Relaxed structures: P-62m SrP(10-10) on R-3m NaHoS2(10-14)

2 cells of SrP(10-10) on 3 of NaHoS2(10-14), with [1-210] along [20-2-1]; the film is strained by −1.1% and −2.1% in the plane and +1.4% along its normal. The learned potential PET-MAD placed the film on the substrate, for up to three pairs of terminations. DFT then relaxed up to 6 Å on each side of the interface, with the rest of the substrate held and the rest of the film rigid, and the same atoms of each slab alone.

The interface (21 Ho, 21 Na, 48 P, 42 S and 48 Sr atoms), relaxed in r2SCAN+rVV10:
180
Lattice="0 7.9703 0 -11.7973 0 0 0 0 60.48" pbc="T T F"
S -9.828 6.377 7.286
S -5.896 6.377 7.286
S -1.964 6.377 7.286
Na -11.794 4.295 7.414
Na -7.862 4.295 7.414
Na -3.929 4.295 7.414
S -9.831 2.114 7.493
S -5.898 2.114 7.493
S -1.966 2.114 7.493
Ho -11.796 0.184 7.578
Ho -7.863 0.184 7.578
Ho -3.931 0.184 7.578
S -7.865 0.345 10.223
S -3.932 0.345 10.223
S 0 0.345 10.223
Ho -9.831 2.267 10.225
Ho -5.899 2.267 10.225
Ho -1.966 2.267 10.225
Na -9.832 6.213 10.214
Na -5.9 6.213 10.214
Na -1.968 6.213 10.214
S -7.866 4.143 10.315
S -3.934 4.143 10.315
S -0.001 4.143 10.315
S -9.831 2.31 12.988
S -5.899 2.31 12.988
S -1.966 2.31 12.988
Na -7.865 0.209 13.064
Na -3.932 0.209 13.064
Na 0 0.209 13.064
Ho -7.865 4.194 13.064
Ho -3.932 4.194 13.064
Ho 0 4.194 13.064
S -9.831 6.079 13.139
S -5.899 6.079 13.139
S -1.966 6.079 13.139
S -7.865 4.25 15.787
S -3.932 4.25 15.787
S 0 4.25 15.787
S -7.865 0.049 15.938
S -3.932 0.049 15.938
S 0 0.049 15.938
Na -9.831 2.15 15.862
Na -5.899 2.15 15.862
Na -1.966 2.15 15.862
Ho -9.831 6.135 15.862
Ho -5.899 6.135 15.862
Ho -1.966 6.135 15.862
S -9.831 6.191 18.586
S -5.899 6.191 18.586
S -1.966 6.191 18.586
Ho -7.865 0.105 18.661
Ho -3.932 0.105 18.661
Ho 0 0.105 18.661
S -9.831 1.989 18.736
S -5.899 1.989 18.736
S -1.966 1.989 18.736
Na -7.865 4.09 18.661
Na -3.932 4.09 18.661
Na 0 4.09 18.661
S -7.874 0.135 21.325
S -3.928 0.135 21.323
S -0.002 0.131 21.355
Ho -9.839 2.045 21.489
Ho -1.964 2.044 21.491
Ho -5.9 2.051 21.492
Na -9.857 5.955 21.54
Na -5.901 5.961 21.459
Na -1.944 5.953 21.552
S -7.885 3.905 21.691
S -3.918 3.904 21.697
S -0.003 3.869 21.839
Na -7.822 7.709 23.919
Na -3.983 7.701 23.913
Na 0 7.703 23.995
S -9.766 1.846 24.215
S -2.043 1.835 24.22
S -5.902 1.913 24.152
S -5.904 5.779 24.407
Ho -7.858 3.872 24.487
Ho -3.954 3.871 24.498
Ho -0.015 3.642 24.753
S -9.84 5.818 24.82
S -1.963 5.812 24.788
Sr -8.993 0.949 26.967
Sr -2.879 0.958 26.969
P -7.07 3.316 27.188
P -4.79 3.323 27.195
Sr -5.94 6.042 27.31
Sr -0.039 6.037 27.281
P -10.73 3.305 27.368
P -1.164 3.327 27.38
P -7.773 7.351 29.422
P -4.108 7.354 29.421
Sr -5.938 1.82 29.514
Sr -8.883 4.472 29.493
Sr -2.998 4.478 29.503
P -10.012 7.329 29.459
P -1.868 7.333 29.458
Sr -0.043 1.756 29.625
Sr -5.941 6.134 31.643
Sr -0.042 6.117 31.654
P -10.677 3.351 31.86
P -7.103 3.35 31.859
P -4.779 3.351 31.86
P -1.205 3.35 31.859
Sr -8.891 0.789 32.031
Sr -2.992 0.789 32.031
Sr -8.891 4.775 34.04
Sr -2.992 4.775 34.04
P -10.678 7.338 34.214
P -7.103 7.335 34.211
P -4.779 7.338 34.214
P -1.205 7.335 34.211
Sr -5.941 2.144 34.399
Sr -0.043 2.144 34.399
Sr -8.891 0.488 36.571
Sr -2.993 0.488 36.571
P -10.025 3.361 36.571
P -7.756 3.356 36.571
P -4.126 3.361 36.571
P -1.857 3.356 36.571
Sr -5.942 5.819 36.571
Sr -0.043 5.819 36.571
Sr -5.941 2.144 38.743
Sr -0.042 2.144 38.743
P -10.677 7.337 38.93
P -7.103 7.335 38.929
P -4.779 7.337 38.93
P -1.205 7.335 38.929
Sr -8.891 4.774 39.101
Sr -2.992 4.774 39.101
Sr -8.891 0.79 41.11
Sr -2.992 0.79 41.11
P -7.103 3.35 41.281
P -1.205 3.35 41.281
P -10.678 3.353 41.284
P -4.779 3.353 41.284
Sr -5.941 6.129 41.468
Sr -0.043 6.129 41.468
Sr -5.942 1.834 43.641
Sr -0.043 1.834 43.641
Sr -8.891 4.474 43.641
Sr -2.993 4.474 43.641
P -10.025 7.346 43.641
P -7.756 7.341 43.641
P -4.126 7.346 43.641
P -1.857 7.341 43.641
Sr -5.941 6.129 45.813
Sr -0.042 6.129 45.813
P -10.677 3.351 46
P -7.103 3.35 45.999
P -4.779 3.351 46
P -1.205 3.35 45.999
Sr -8.891 0.789 46.171
Sr -2.992 0.789 46.171
Sr -8.891 4.775 48.18
Sr -2.992 4.775 48.18
P -10.678 7.338 48.354
P -7.103 7.335 48.351
P -4.779 7.338 48.354
P -1.205 7.335 48.351
Sr -5.941 2.144 48.538
Sr -0.043 2.144 48.538
Sr -5.943 5.8 50.646
Sr -0.044 5.8 50.646
Sr -8.891 0.477 50.719
Sr -2.992 0.477 50.719
P -10.018 3.357 50.794
P -7.763 3.354 50.795
P -4.119 3.357 50.794
P -1.864 3.354 50.795
Sr -5.94 2.01 52.874
Sr -0.042 2.01 52.874
P -10.727 7.318 52.953
P -7.055 7.325 52.955
P -4.828 7.318 52.953
P -1.156 7.325 52.955
Sr -8.889 5.098 53.159
Sr -2.99 5.098 53.159

The strained slab of P-62m SrP(10-10) alone (48 P and 48 Sr atoms), relaxed in r2SCAN+rVV10:
96
Lattice="0 7.9703 0 -11.7973 0 0 0 0 40.32" pbc="T T F"
Sr -8.896 1.071 7.125
Sr -2.997 1.071 7.125
P -10.724 3.285 7.292
P -7.071 3.288 7.293
P -4.825 3.285 7.292
P -1.172 3.288 7.293
Sr -5.947 5.924 7.44
Sr -0.048 5.923 7.44
Sr -8.897 4.408 9.536
Sr -2.999 4.408 9.536
P -10.018 7.3 9.471
P -7.775 7.3 9.471
P -4.119 7.3 9.471
P -1.877 7.3 9.47
Sr -5.948 1.781 9.608
Sr -0.049 1.781 9.608
Sr -5.948 6.084 11.708
Sr -0.049 6.084 11.708
P -10.684 3.313 11.916
P -7.11 3.312 11.916
P -4.785 3.313 11.916
P -1.211 3.312 11.916
Sr -8.898 0.751 12.087
Sr -2.999 0.751 12.087
Sr -8.898 4.736 14.097
Sr -2.999 4.736 14.097
P -10.684 7.299 14.271
P -7.11 7.296 14.267
P -4.786 7.299 14.271
P -1.211 7.296 14.267
Sr -5.948 2.106 14.455
Sr -0.049 2.106 14.455
Sr -8.898 0.45 16.628
Sr -2.999 0.45 16.628
P -10.032 3.323 16.627
P -7.763 3.317 16.628
P -4.133 3.323 16.627
P -1.864 3.317 16.628
Sr -5.949 5.78 16.627
Sr -0.05 5.78 16.627
Sr -5.947 2.106 18.8
Sr -0.049 2.106 18.8
P -10.684 7.298 18.986
P -7.11 7.297 18.986
P -4.785 7.298 18.986
P -1.211 7.297 18.986
Sr -8.898 4.736 19.157
Sr -2.999 4.736 19.157
Sr -8.898 0.751 21.166
Sr -2.999 0.751 21.166
P -10.684 3.314 21.341
P -7.11 3.311 21.337
P -4.786 3.314 21.341
P -1.211 3.311 21.337
Sr -5.948 6.091 21.525
Sr -0.049 6.091 21.525
Sr -5.949 1.795 23.697
Sr -0.05 1.795 23.697
Sr -8.898 4.435 23.698
Sr -2.999 4.435 23.698
P -10.032 7.308 23.697
P -7.763 7.303 23.698
P -4.133 7.308 23.697
P -1.864 7.303 23.698
Sr -5.947 6.091 25.87
Sr -0.049 6.091 25.87
P -10.684 3.313 26.056
P -7.11 3.312 26.056
P -4.785 3.313 26.056
P -1.211 3.312 26.056
Sr -8.898 0.751 26.227
Sr -2.999 0.751 26.227
Sr -8.898 4.736 28.236
Sr -2.999 4.736 28.236
P -10.684 7.299 28.411
P -7.11 7.296 28.407
P -4.786 7.299 28.411
P -1.211 7.296 28.407
Sr -5.948 2.106 28.595
Sr -0.049 2.106 28.595
Sr -5.949 5.762 30.702
Sr -0.051 5.762 30.702
Sr -8.897 0.439 30.776
Sr -2.999 0.439 30.776
P -10.025 3.318 30.851
P -7.77 3.315 30.851
P -4.126 3.318 30.851
P -1.871 3.315 30.851
Sr -5.947 1.972 32.93
Sr -0.048 1.972 32.93
P -10.733 7.279 33.009
P -7.061 7.287 33.011
P -4.835 7.279 33.009
P -1.163 7.287 33.011
Sr -8.896 5.06 33.216
Sr -2.997 5.06 33.216
